Relaxed structures from a DFT study of an adlayer of Cp on Al-terminated γ-TiAl(110)

They can include metastable forms and reference structures, such as a clean host or a free molecule. Learned potentials proposed many of the starting structures, and made any amorphous part.

A slab (Al64C35H35Ti48), relaxed in rev-vdW-DF2 with the first 64 atoms held:
182
Lattice="13.8647 0 0 -4.3372 13.1689 0 0 0 27.5" pbc="T T F"
Al 5.795 0.823 6
Al 12.727 0.823 6
Al 3.519 2.469 6
Al 10.452 2.469 6
Al 1.244 4.115 6
Al 8.177 4.115 6
Al -1.031 5.761 6
Al 5.901 5.761 6
Al 3.626 7.407 6
Al 10.559 7.407 6
Al 1.351 9.054 6
Al 8.283 9.054 6
Al -0.924 10.7 6
Al 6.008 10.7 6
Al -3.2 12.346 6
Al 3.733 12.346 6
Ti 3.466 0 7.404
Ti 10.399 0 7.404
Ti 1.191 1.646 7.404
Ti 8.123 1.646 7.404
Ti -1.084 3.292 7.404
Ti 5.848 3.292 7.404
Ti 3.573 4.938 7.404
Ti 10.505 4.938 7.404
Ti 1.298 6.584 7.404
Ti 8.23 6.584 7.404
Ti -0.978 8.23 7.404
Ti 5.955 8.23 7.404
Ti -3.253 9.877 7.404
Ti 3.679 9.877 7.404
Ti 1.404 11.523 7.404
Ti 8.337 11.523 7.404
Al 5.795 0.823 8.808
Al 12.727 0.823 8.808
Al 3.519 2.469 8.808
Al 10.452 2.469 8.808
Al 1.244 4.115 8.808
Al 8.177 4.115 8.808
Al -1.031 5.761 8.808
Al 5.901 5.761 8.808
Al 3.626 7.407 8.808
Al 10.559 7.407 8.808
Al 1.351 9.054 8.808
Al 8.283 9.054 8.808
Al -0.924 10.7 8.808
Al 6.008 10.7 8.808
Al -3.2 12.346 8.808
Al 3.733 12.346 8.808
Ti 3.466 0 10.212
Ti 10.399 0 10.212
Ti 1.191 1.646 10.212
Ti 8.123 1.646 10.212
Ti -1.084 3.292 10.212
Ti 5.848 3.292 10.212
Ti 3.573 4.938 10.212
Ti 10.505 4.938 10.212
Ti 1.298 6.584 10.212
Ti 8.23 6.584 10.212
Ti -0.978 8.23 10.212
Ti 5.955 8.23 10.212
Ti -3.253 9.877 10.212
Ti 3.679 9.877 10.212
Ti 1.404 11.523 10.212
Ti 8.337 11.523 10.212
Al 5.784 0.814 11.614
Al 12.722 0.842 11.6
Al 3.518 2.464 11.621
Al 10.443 2.469 11.615
Al 1.238 4.113 11.621
Al 8.154 4.125 11.619
Al -1.038 5.75 11.614
Al 5.902 5.773 11.641
Al 3.635 7.413 11.642
Al 10.542 7.409 11.616
Al 1.366 9.036 11.619
Al 8.278 9.06 11.637
Al -0.923 10.692 11.615
Al 6.015 10.697 11.637
Al -3.182 12.348 11.599
Al 3.738 12.332 11.616
Ti 10.391 0.017 13.008
Ti 1.182 1.637 13.002
Ti 8.081 1.62 12.975
Ti 12.759 3.301 13.039
Ti 10.458 4.92 12.978
Ti 3.582 4.954 13.02
Ti -0.991 8.186 12.976
Ti -3.237 9.878 13.008
Ti 1.399 11.474 12.979
Ti 8.369 11.571 12.96
Ti -0.86 13.153 13.038
Ti 5.824 3.254 13.056
Ti 1.265 6.552 13.057
Ti 8.223 6.619 13.052
Ti 3.711 9.883 13.053
Ti 5.968 8.253 13.157
Al 12.729 0.831 14.322
Al -3.196 12.354 14.32
Al 8.195 4.144 14.428
Al 1.371 9.082 14.424
Al 5.837 0.87 14.515
Al 3.481 2.42 14.469
Al 10.495 2.544 14.509
Al 1.206 4.067 14.473
Al 5.844 5.632 14.472
Al -1.004 5.819 14.514
Al 3.518 7.311 14.473
Al 10.581 7.47 14.465
Al 8.364 9.17 14.493
Al -0.868 10.768 14.513
Al 6.089 10.818 14.496
Al 3.778 12.388 14.463
H 5.996 8.343 15.634
H 9.412 1.251 16.233
H 9.825 5.975 16.241
C 5.451 7.559 16.17
H -1.777 9.354 16.241
H 2.597 11.208 16.248
H 7.449 2.961 16.382
H 12.004 4.579 16.363
H 0.465 8.026 16.387
H 0.585 12.837 16.36
C 9.596 2.294 16.508
C -0.843 9.856 16.512
C 5.937 0.027 16.559
C 3.108 3.075 16.634
C 1.919 3.926 16.634
C -1.841 5.655 16.561
H 7.083 6.113 16.635
C 10.768 6.417 16.564
C 2.717 12.243 16.571
C 8.473 3.225 16.66
H 4.122 3.479 16.654
H 1.975 5.015 16.663
C 6.019 6.35 16.674
C 4.131 7.679 16.699
H 3.54 8.595 16.672
C 0.389 9.078 16.674
C 7.855 9.641 16.777
C 6.668 10.5 16.77
H 7.822 8.575 17.007
H 5.666 10.137 17.007
C 8.968 10.485 17.01
C 7.122 11.823 17.004
H 10.007 10.164 17.071
C 8.522 11.813 17.114
H 6.492 12.709 17.059
C 2.711 1.816 17.154
C 0.856 3.143 17.157
H 3.362 0.955 17.296
H -0.169 3.481 17.301
H 9.153 12.687 17.251
C 1.336 1.855 17.439
C 10.561 2.669 17.496
C 5.058 5.762 17.548
C -0.792 10.892 17.501
C 6.223 0.986 17.578
C -1.025 6.232 17.581
C 3.917 6.564 17.561
C 10.886 7.403 17.567
C 3.61 12.668 17.577
H 11.52 2.172 17.654
C 8.808 4.11 17.701
C 1.122 9.674 17.714
H -1.564 11.648 17.654
H 0.749 1.031 17.837
H 5.592 1.836 17.839
H -0.022 5.901 17.849
H 10.116 8.124 17.839
H 4.534 12.164 17.858
H 5.203 4.848 18.121
H 8.185 4.92 18.08
H 3.017 6.384 18.147
H 2.085 9.335 18.099
C 7.449 0.676 18.17
C 10.09 3.781 18.195
C -1.708 7.302 18.166
C 0.408 10.791 18.205
H 7.957 1.267 18.932
H -1.31 7.974 18.926
H 10.632 4.334 18.961
H 0.761 11.48 18.971

A slab (Al64C35H35Ti48), relaxed in rev-vdW-DF2 with the first 64 atoms held:
182
Lattice="13.8647 0 0 -4.3372 13.1689 0 0 0 27.5" pbc="T T F"
Al 5.795 0.823 6
Al 12.727 0.823 6
Al 3.519 2.469 6
Al 10.452 2.469 6
Al 1.244 4.115 6
Al 8.177 4.115 6
Al -1.031 5.761 6
Al 5.901 5.761 6
Al 3.626 7.407 6
Al 10.559 7.407 6
Al 1.351 9.054 6
Al 8.283 9.054 6
Al -0.924 10.7 6
Al 6.008 10.7 6
Al -3.2 12.346 6
Al 3.733 12.346 6
Ti 3.466 0 7.404
Ti 10.399 0 7.404
Ti 1.191 1.646 7.404
Ti 8.123 1.646 7.404
Ti -1.084 3.292 7.404
Ti 5.848 3.292 7.404
Ti 3.573 4.938 7.404
Ti 10.505 4.938 7.404
Ti 1.298 6.584 7.404
Ti 8.23 6.584 7.404
Ti -0.978 8.23 7.404
Ti 5.955 8.23 7.404
Ti -3.253 9.877 7.404
Ti 3.679 9.877 7.404
Ti 1.404 11.523 7.404
Ti 8.337 11.523 7.404
Al 5.795 0.823 8.808
Al 12.727 0.823 8.808
Al 3.519 2.469 8.808
Al 10.452 2.469 8.808
Al 1.244 4.115 8.808
Al 8.177 4.115 8.808
Al -1.031 5.761 8.808
Al 5.901 5.761 8.808
Al 3.626 7.407 8.808
Al 10.559 7.407 8.808
Al 1.351 9.054 8.808
Al 8.283 9.054 8.808
Al -0.924 10.7 8.808
Al 6.008 10.7 8.808
Al -3.2 12.346 8.808
Al 3.733 12.346 8.808
Ti 3.466 0 10.212
Ti 10.399 0 10.212
Ti 1.191 1.646 10.212
Ti 8.123 1.646 10.212
Ti -1.084 3.292 10.212
Ti 5.848 3.292 10.212
Ti 3.573 4.938 10.212
Ti 10.505 4.938 10.212
Ti 1.298 6.584 10.212
Ti 8.23 6.584 10.212
Ti -0.978 8.23 10.212
Ti 5.955 8.23 10.212
Ti -3.253 9.877 10.212
Ti 3.679 9.877 10.212
Ti 1.404 11.523 10.212
Ti 8.337 11.523 10.212
Al 5.807 0.82 11.625
Al 12.728 0.825 11.608
Al 3.527 2.468 11.61
Al 10.448 2.477 11.619
Al 1.252 4.114 11.614
Al 8.183 4.119 11.621
Al -1.029 5.765 11.622
Al 5.906 5.766 11.623
Al 3.623 7.413 11.63
Al 10.561 7.413 11.613
Al 1.354 9.056 11.638
Al 8.281 9.062 11.617
Al -0.912 10.695 11.629
Al 6.003 10.706 11.625
Al -3.19 12.34 11.613
Al 3.743 12.345 11.633
Ti 3.502 0.019 12.999
Ti 10.407 0.011 13.017
Ti 1.204 1.62 12.989
Ti -1.065 3.302 13.011
Ti 5.843 3.282 13.007
Ti 3.598 4.957 13.005
Ti 10.51 4.973 13.016
Ti 1.295 6.576 13.033
Ti 8.249 6.637 13.001
Ti 5.95 8.237 13.026
Ti 10.614 9.859 13.007
Ti 1.43 11.534 13.047
Ti 8.357 11.551 12.988
Ti 8.142 1.672 13.062
Ti -0.97 8.243 13.056
Ti 3.705 9.895 13.079
Al 12.744 0.829 14.329
Al 10.489 2.501 14.33
Al 3.487 2.412 14.446
Al 1.213 4.016 14.443
Al 8.148 4.11 14.424
Al 5.727 0.736 14.504
Al -1.101 5.646 14.5
Al 5.842 5.67 14.486
Al 3.55 7.29 14.498
Al 10.516 7.365 14.476
Al 1.298 8.966 14.487
Al 8.224 8.986 14.505
Al -0.985 10.646 14.476
Al 6.022 10.663 14.457
Al -3.261 12.264 14.46
Al 3.713 12.303 14.485
H 8.172 1.802 15.839
H 3.726 9.898 15.902
H -0.961 8.192 16.058
H 2.113 0.264 16.232
H 8.815 5.551 16.178
C 7.643 0.985 16.323
H 1.955 5.169 16.428
H 6.608 6.914 16.409
C 3.135 9.104 16.354
H 9.197 10.153 16.404
H -0.125 11.878 16.376
H 7.209 11.881 16.356
H 4.175 3.764 16.469
C 1.942 4.079 16.517
C 7.88 5.089 16.499
C -1.546 7.366 16.453
C -2.304 12.378 16.501
C 3.19 3.32 16.611
C 6.619 5.829 16.556
C 8.161 9.849 16.571
C 7.075 10.829 16.615
C -1.133 11.502 16.571
C -1.057 6.041 16.692
H 4.969 12.748 16.749
C 6.288 1.011 16.76
H 5.687 1.919 16.796
H 0.005 5.816 16.772
H 4.694 7.597 16.809
C 3.634 7.84 16.774
C 1.776 9.211 16.771
H 1.228 10.152 16.799
C 3.895 12.933 16.754
C 10.982 7.436 16.904
H 10.421 8.363 16.998
C 0.966 3.341 17.254
C 2.919 2.177 17.391
H -0.078 3.616 17.375
C 7.786 4.027 17.422
C 11.764 5.337 17.385
C 7.784 8.791 17.448
C -3.259 11.867 17.411
C 5.821 5.175 17.539
C 10.675 6.185 17.527
C 1.485 8.045 17.546
C 6.094 10.316 17.494
C -1.435 10.508 17.54
C 2.916 12.252 17.544
C 1.746 13.004 17.549
H 8.566 3.294 17.627
C 2.605 7.22 17.55
H 9.618 12.289 17.593
H 3.639 1.408 17.664
H 11.813 4.31 17.743
H 8.373 7.902 17.66
C 1.554 2.179 17.752
H 5.162 10.804 17.765
H 4.829 5.488 17.859
H -0.771 9.709 17.861
C 6.516 4.066 18.033
H 9.751 5.941 18.041
C 6.517 9.063 17.975
C -2.736 10.712 18.02
H 2.688 6.274 18.081
H 0.547 7.837 18.055
H 3.056 11.303 18.056
H 0.834 12.747 18.085
H 1.046 1.396 18.311
H 5.954 8.416 18.646
H -3.258 10.081 18.738
H 6.14 3.352 18.765

A slab (Al64C35H35Ti48), relaxed in rev-vdW-DF2 with the first 64 atoms held:
182
Lattice="13.8647 0 0 -4.3372 13.1689 0 0 0 27.5" pbc="T T F"
Al 5.795 0.823 6
Al 12.727 0.823 6
Al 3.519 2.469 6
Al 10.452 2.469 6
Al 1.244 4.115 6
Al 8.177 4.115 6
Al -1.031 5.761 6
Al 5.901 5.761 6
Al 3.626 7.407 6
Al 10.559 7.407 6
Al 1.351 9.054 6
Al 8.283 9.054 6
Al -0.924 10.7 6
Al 6.008 10.7 6
Al -3.2 12.346 6
Al 3.733 12.346 6
Ti 3.466 0 7.404
Ti 10.399 0 7.404
Ti 1.191 1.646 7.404
Ti 8.123 1.646 7.404
Ti -1.084 3.292 7.404
Ti 5.848 3.292 7.404
Ti 3.573 4.938 7.404
Ti 10.505 4.938 7.404
Ti 1.298 6.584 7.404
Ti 8.23 6.584 7.404
Ti -0.978 8.23 7.404
Ti 5.955 8.23 7.404
Ti -3.253 9.877 7.404
Ti 3.679 9.877 7.404
Ti 1.404 11.523 7.404
Ti 8.337 11.523 7.404
Al 5.795 0.823 8.808
Al 12.727 0.823 8.808
Al 3.519 2.469 8.808
Al 10.452 2.469 8.808
Al 1.244 4.115 8.808
Al 8.177 4.115 8.808
Al -1.031 5.761 8.808
Al 5.901 5.761 8.808
Al 3.626 7.407 8.808
Al 10.559 7.407 8.808
Al 1.351 9.054 8.808
Al 8.283 9.054 8.808
Al -0.924 10.7 8.808
Al 6.008 10.7 8.808
Al -3.2 12.346 8.808
Al 3.733 12.346 8.808
Ti 3.466 0 10.212
Ti 10.399 0 10.212
Ti 1.191 1.646 10.212
Ti 8.123 1.646 10.212
Ti -1.084 3.292 10.212
Ti 5.848 3.292 10.212
Ti 3.573 4.938 10.212
Ti 10.505 4.938 10.212
Ti 1.298 6.584 10.212
Ti 8.23 6.584 10.212
Ti -0.978 8.23 10.212
Ti 5.955 8.23 10.212
Ti -3.253 9.877 10.212
Ti 3.679 9.877 10.212
Ti 1.404 11.523 10.212
Ti 8.337 11.523 10.212
Al 5.801 0.828 11.625
Al 12.72 0.83 11.62
Al 3.516 2.477 11.621
Al 10.446 2.481 11.626
Al 1.244 4.121 11.626
Al 8.179 4.117 11.623
Al -1.02 5.765 11.632
Al 5.902 5.764 11.619
Al 3.627 7.412 11.622
Al 10.565 7.409 11.618
Al 1.349 9.058 11.629
Al 8.279 9.06 11.607
Al -0.918 10.696 11.615
Al 6.004 10.706 11.615
Al -3.196 12.343 11.614
Al 3.738 12.352 11.624
Ti 3.481 0.027 12.998
Ti 10.397 0.034 13.027
Ti 1.172 1.631 13.009
Ti 5.841 3.294 13.026
Ti 3.596 4.969 13.011
Ti 10.519 4.956 13.019
Ti 1.318 6.602 13.04
Ti 8.243 6.614 12.984
Ti 5.943 8.224 13.012
Ti 3.692 9.892 13.049
Ti 10.613 9.858 12.997
Ti 1.404 11.536 13.013
Ti 8.352 11.547 13.02
Ti 8.132 1.688 13.067
Ti -1.07 3.311 13.05
Ti -0.961 8.256 13.063
Al 8.279 9.062 14.314
Al 6.042 10.714 14.306
Al 1.229 4.051 14.446
Al -0.959 10.696 14.414
Al 3.679 12.298 14.438
Al 5.705 0.723 14.498
Al 12.655 0.732 14.491
Al 3.433 2.375 14.482
Al 10.426 2.455 14.469
Al 8.114 4.095 14.466
Al -1.087 5.689 14.486
Al 5.856 5.697 14.485
Al 3.591 7.338 14.483
Al 10.475 7.323 14.476
Al 1.305 8.982 14.492
Al -3.244 12.263 14.47
H 8.23 1.522 15.84
H -1.129 8.351 15.849
H 3.751 10.013 15.855
H -1.022 3.286 16.015
C 7.607 0.761 16.306
H 2.313 5.246 16.329
H 8.978 5.399 16.333
C -1.631 7.506 16.317
C 3.185 9.215 16.329
C 12.226 2.485 16.413
H 4.369 3.615 16.366
H 6.905 7.024 16.364
H -0.337 12.069 16.396
H 1.775 0.267 16.461
C 3.349 3.258 16.535
C -2.573 12.343 16.533
C 2.217 4.186 16.568
C 7.968 5.053 16.555
C 6.817 5.956 16.572
C -1.303 11.616 16.627
C 6.251 0.957 16.728
C 12.674 1.164 16.709
H 5.779 1.938 16.748
H 0.079 6.139 16.701
C -1.002 6.28 16.708
C 1.809 9.276 16.708
H 1.232 10.201 16.714
H -0.138 0.903 16.793
C 10.871 2.599 16.814
C 10.903 7.5 16.819
H 4.797 7.782 16.837
C 3.73 8.001 16.817
H 10.245 8.367 16.83
H 4.747 12.331 16.803
C 3.714 12.677 16.816
H 10.337 3.545 16.885
C 11.595 0.501 17.386
C 3.019 2.19 17.416
C 7.652 3.968 17.41
C 5.856 5.367 17.437
C -3.495 11.633 17.37
C 10.52 1.375 17.465
C 1.265 3.64 17.458
C 1.556 8.133 17.528
C -1.505 10.529 17.493
H 9.328 11.899 17.529
H 3.649 1.33 17.63
H 8.295 3.12 17.63
C 11.938 5.593 17.553
C 10.756 6.325 17.616
C 2.712 7.361 17.592
C 2.673 12.158 17.635
C 1.591 13.031 17.59
H 0.317 4.095 17.731
H 4.881 5.778 17.682
H -0.754 9.8 17.791
H 7.276 12.651 17.771
H 9.569 1.166 17.943
C 1.741 2.409 17.945
C 6.356 4.148 17.917
C -2.852 10.53 17.924
H 0.617 7.908 18.027
H 12.123 4.656 18.071
H 0.665 12.907 18.148
H 9.875 6.062 18.197
H 2.819 6.436 18.154
H 2.732 11.241 18.215
H 1.208 1.74 18.619
H 5.823 3.457 18.569
H 10.56 9.794 18.586

A slab (Al64C35H35Ti48), relaxed in rev-vdW-DF2 with the first 64 atoms held:
182
Lattice="13.8647 0 0 -4.3372 13.1689 0 0 0 27.5" pbc="T T F"
Al 5.795 0.823 6
Al 12.727 0.823 6
Al 3.519 2.469 6
Al 10.452 2.469 6
Al 1.244 4.115 6
Al 8.177 4.115 6
Al -1.031 5.761 6
Al 5.901 5.761 6
Al 3.626 7.407 6
Al 10.559 7.407 6
Al 1.351 9.054 6
Al 8.283 9.054 6
Al -0.924 10.7 6
Al 6.008 10.7 6
Al -3.2 12.346 6
Al 3.733 12.346 6
Ti 3.466 0 7.404
Ti 10.399 0 7.404
Ti 1.191 1.646 7.404
Ti 8.123 1.646 7.404
Ti -1.084 3.292 7.404
Ti 5.848 3.292 7.404
Ti 3.573 4.938 7.404
Ti 10.505 4.938 7.404
Ti 1.298 6.584 7.404
Ti 8.23 6.584 7.404
Ti -0.978 8.23 7.404
Ti 5.955 8.23 7.404
Ti -3.253 9.877 7.404
Ti 3.679 9.877 7.404
Ti 1.404 11.523 7.404
Ti 8.337 11.523 7.404
Al 5.795 0.823 8.808
Al 12.727 0.823 8.808
Al 3.519 2.469 8.808
Al 10.452 2.469 8.808
Al 1.244 4.115 8.808
Al 8.177 4.115 8.808
Al -1.031 5.761 8.808
Al 5.901 5.761 8.808
Al 3.626 7.407 8.808
Al 10.559 7.407 8.808
Al 1.351 9.054 8.808
Al 8.283 9.054 8.808
Al -0.924 10.7 8.808
Al 6.008 10.7 8.808
Al -3.2 12.346 8.808
Al 3.733 12.346 8.808
Ti 3.466 0 10.212
Ti 10.399 0 10.212
Ti 1.191 1.646 10.212
Ti 8.123 1.646 10.212
Ti -1.084 3.292 10.212
Ti 5.848 3.292 10.212
Ti 3.573 4.938 10.212
Ti 10.505 4.938 10.212
Ti 1.298 6.584 10.212
Ti 8.23 6.584 10.212
Ti -0.978 8.23 10.212
Ti 5.955 8.23 10.212
Ti -3.253 9.877 10.212
Ti 3.679 9.877 10.212
Ti 1.404 11.523 10.212
Ti 8.337 11.523 10.212
Al 5.806 0.822 11.625
Al 12.726 0.826 11.608
Al 3.526 2.47 11.609
Al 10.446 2.478 11.619
Al 1.25 4.116 11.614
Al 8.181 4.12 11.62
Al -1.031 5.767 11.621
Al 5.904 5.768 11.622
Al 3.621 7.415 11.631
Al 10.559 7.415 11.614
Al 1.352 9.057 11.638
Al 8.279 9.063 11.616
Al -0.914 10.696 11.629
Al 6.001 10.708 11.627
Al -3.192 12.342 11.613
Al 3.741 12.347 11.633
Ti 3.498 0.023 12.998
Ti 10.403 0.014 13.018
Ti 1.201 1.624 12.988
Ti -1.069 3.306 13.011
Ti 5.839 3.286 13.007
Ti 3.595 4.96 13.005
Ti 10.506 4.976 13.015
Ti 1.289 6.58 13.033
Ti 8.243 6.639 13
Ti 5.945 8.24 13.027
Ti 10.61 9.864 13.007
Ti 1.427 11.537 13.047
Ti 8.354 11.554 12.988
Ti 8.14 1.675 13.063
Ti -0.974 8.246 13.056
Ti 3.701 9.898 13.08
Al 12.741 0.831 14.329
Al 10.487 2.505 14.33
Al 3.484 2.421 14.437
Al 1.207 4.019 14.445
Al 8.142 4.113 14.424
Al 5.718 0.737 14.508
Al -1.108 5.65 14.496
Al 5.838 5.675 14.484
Al 3.541 7.288 14.505
Al 10.507 7.368 14.479
Al 1.295 8.973 14.482
Al 8.22 8.992 14.496
Al -0.991 10.648 14.479
Al 6.015 10.665 14.47
Al -3.263 12.272 14.454
Al 3.707 12.309 14.481
H 8.175 1.803 15.832
H 3.695 9.912 15.905
H -0.961 8.19 16.044
H 2.158 0.277 16.214
H 8.81 5.561 16.17
C 7.635 0.994 16.319
H 1.904 5.184 16.439
H 6.605 6.926 16.403
C -1.554 7.372 16.442
C 3.11 9.114 16.357
H 9.159 10.202 16.386
H -0.111 11.852 16.394
H 7.152 11.907 16.372
H 4.141 3.807 16.465
C 1.903 4.093 16.515
C 7.875 5.099 16.493
C -2.279 12.396 16.493
C 3.162 3.354 16.62
C 6.616 5.842 16.555
C 8.129 9.888 16.57
C 7.026 10.849 16.609
C -1.129 11.494 16.572
C 6.276 1.036 16.745
C -1.077 6.048 16.699
H 5.687 1.952 16.777
H -0.017 5.811 16.778
H 4.681 7.615 16.803
C 3.618 7.846 16.765
C 1.756 9.212 16.786
H 1.198 10.146 16.813
H 4.944 12.743 16.764
C 3.873 12.942 16.765
C 10.97 7.456 16.884
H 10.419 8.39 16.974
C 0.935 3.339 17.25
C 2.907 2.209 17.398
H -0.114 3.597 17.364
C 7.783 4.037 17.417
C 11.737 5.357 17.393
C 7.769 8.823 17.441
C -3.258 11.901 17.385
C 5.821 5.189 17.542
C 10.654 6.214 17.521
C 2.596 7.22 17.547
C 6.053 10.317 17.49
C -1.465 10.503 17.534
C 1.719 13.038 17.544
H 8.563 3.303 17.618
C 1.474 8.041 17.556
C 2.882 12.275 17.553
H 9.626 12.343 17.555
H 3.639 1.453 17.676
H 8.373 7.943 17.652
C 1.539 2.189 17.753
H 11.78 4.334 17.763
H 5.113 10.788 17.761
H 4.832 5.505 17.866
H -0.822 9.688 17.859
C 6.516 4.079 18.033
H 9.726 5.982 18.035
C 6.496 9.073 17.969
C -2.767 10.732 17.997
H 2.688 6.272 18.073
H 0.54 7.827 18.07
H 3.01 11.329 18.074
H 0.802 12.795 18.078
H 1.042 1.399 18.311
H 5.944 8.414 18.637
H -3.313 10.109 18.704
H 6.142 3.367 18.767

A slab (Al64C40H40Ti48), relaxed in rev-vdW-DF2 with the first 64 atoms held:
192
Lattice="13.8647 0 0 -4.3372 13.1689 0 0 0 27.5" pbc="T T F"
Al 5.795 0.823 6
Al 12.727 0.823 6
Al 3.519 2.469 6
Al 10.452 2.469 6
Al 1.244 4.115 6
Al 8.177 4.115 6
Al -1.031 5.761 6
Al 5.901 5.761 6
Al 3.626 7.407 6
Al 10.559 7.407 6
Al 1.351 9.054 6
Al 8.283 9.054 6
Al -0.924 10.7 6
Al 6.008 10.7 6
Al -3.2 12.346 6
Al 3.733 12.346 6
Ti 3.466 0 7.404
Ti 10.399 0 7.404
Ti 1.191 1.646 7.404
Ti 8.123 1.646 7.404
Ti -1.084 3.292 7.404
Ti 5.848 3.292 7.404
Ti 3.573 4.938 7.404
Ti 10.505 4.938 7.404
Ti 1.298 6.584 7.404
Ti 8.23 6.584 7.404
Ti -0.978 8.23 7.404
Ti 5.955 8.23 7.404
Ti -3.253 9.877 7.404
Ti 3.679 9.877 7.404
Ti 1.404 11.523 7.404
Ti 8.337 11.523 7.404
Al 5.795 0.823 8.808
Al 12.727 0.823 8.808
Al 3.519 2.469 8.808
Al 10.452 2.469 8.808
Al 1.244 4.115 8.808
Al 8.177 4.115 8.808
Al -1.031 5.761 8.808
Al 5.901 5.761 8.808
Al 3.626 7.407 8.808
Al 10.559 7.407 8.808
Al 1.351 9.054 8.808
Al 8.283 9.054 8.808
Al -0.924 10.7 8.808
Al 6.008 10.7 8.808
Al -3.2 12.346 8.808
Al 3.733 12.346 8.808
Ti 3.466 0 10.212
Ti 10.399 0 10.212
Ti 1.191 1.646 10.212
Ti 8.123 1.646 10.212
Ti -1.084 3.292 10.212
Ti 5.848 3.292 10.212
Ti 3.573 4.938 10.212
Ti 10.505 4.938 10.212
Ti 1.298 6.584 10.212
Ti 8.23 6.584 10.212
Ti -0.978 8.23 10.212
Ti 5.955 8.23 10.212
Ti -3.253 9.877 10.212
Ti 3.679 9.877 10.212
Ti 1.404 11.523 10.212
Ti 8.337 11.523 10.212
Al 5.803 0.825 11.619
Al 12.726 0.831 11.619
Al 3.518 2.475 11.615
Al 10.452 2.479 11.628
Al 1.242 4.122 11.62
Al 8.183 4.115 11.62
Al -1.022 5.765 11.628
Al 5.907 5.762 11.615
Al 3.625 7.416 11.619
Al 10.566 7.409 11.619
Al 1.351 9.063 11.628
Al 8.282 9.059 11.615
Al -0.918 10.7 11.62
Al 6.006 10.706 11.62
Al -3.194 12.347 11.615
Al 3.742 12.349 11.628
Ti 3.487 0.033 12.994
Ti 10.412 0.016 13.02
Ti 1.183 1.636 13.005
Ti 5.841 3.281 13.005
Ti 3.598 4.968 12.994
Ti 10.516 4.956 13.019
Ti 1.31 6.601 13.019
Ti 8.25 6.617 12.994
Ti 5.946 8.221 13.005
Ti 10.605 9.866 13.005
Ti 1.416 11.54 13.019
Ti 8.362 11.553 12.994
Ti 8.135 1.678 13.066
Ti -1.058 3.313 13.066
Ti -0.966 8.263 13.066
Ti 3.706 9.898 13.066
Al 1.254 4.063 14.435
Al 8.124 4.108 14.435
Al 6.018 10.648 14.435
Al -0.977 10.692 14.435
Al 5.723 0.739 14.475
Al 12.67 0.729 14.475
Al 3.455 2.387 14.479
Al 10.411 2.409 14.468
Al -1.076 5.704 14.468
Al 5.844 5.675 14.479
Al 3.568 7.313 14.474
Al 10.487 7.323 14.474
Al 1.31 8.994 14.467
Al 8.219 8.972 14.479
Al -3.257 12.259 14.479
Al 3.688 12.289 14.468
H 8.127 1.721 15.83
H -1.014 3.32 15.83
H -0.973 8.307 15.829
H 3.75 9.904 15.829
C 7.581 0.906 16.301
C 12.248 2.546 16.301
H 2.311 5.203 16.311
H 8.876 5.468 16.311
C -1.52 7.492 16.3
C 3.146 9.13 16.3
H 7.074 11.788 16.311
H -0.225 12.053 16.311
H 1.938 0.332 16.372
H 4.365 3.59 16.372
H 6.702 6.916 16.371
H 9.129 10.176 16.371
C 3.35 3.225 16.552
C 2.21 4.146 16.57
C 7.904 5.043 16.569
C 6.673 5.837 16.552
C 8.115 9.81 16.552
C 6.974 10.731 16.569
C -1.197 11.627 16.57
C -2.429 12.422 16.552
C 10.889 2.688 16.716
H 10.361 3.641 16.713
H 0.11 6.043 16.712
C -0.96 6.246 16.715
C 1.788 9.272 16.715
H 1.26 10.225 16.712
H 4.874 12.626 16.713
C 3.804 12.829 16.716
H -0.077 1.036 16.81
C 6.244 0.976 16.781
C 12.733 1.298 16.78
H 5.665 1.897 16.811
H 4.687 7.621 16.809
C 11.008 7.562 16.78
C 3.632 7.882 16.78
H 10.429 8.483 16.809
C 10.59 1.566 17.547
C 3.046 2.195 17.487
C 1.278 3.63 17.498
C 7.704 3.995 17.498
C 5.789 5.226 17.485
C 11.933 5.61 17.547
C 1.489 8.15 17.547
C 7.811 8.78 17.485
C 6.042 10.214 17.498
C -1.397 10.581 17.499
C -3.312 11.811 17.486
C 2.832 12.193 17.547
C 11.698 0.726 17.584
C 10.788 6.401 17.583
C 2.597 7.31 17.584
C 1.687 12.983 17.584
H 3.685 1.349 17.73
H 4.785 5.569 17.728
H 8.45 7.934 17.728
H 9.549 12.154 17.729
H 8.427 3.228 17.761
H 0.324 4.078 17.762
H -0.673 9.814 17.762
H 5.087 10.661 17.761
C 1.777 2.427 18.03
C 6.405 4.094 18.029
C 6.542 9.011 18.029
C -2.695 10.679 18.03
H 9.653 1.395 18.071
H 12.063 4.667 18.071
H 9.886 6.176 18.149
H 2.666 6.383 18.149
H 0.552 7.979 18.071
H 2.962 11.25 18.071
H 0.785 12.758 18.15
H 7.43 12.968 18.149
H 1.26 1.781 18.738
H 5.953 3.4 18.736
H 6.025 8.364 18.736
H -3.148 9.986 18.738
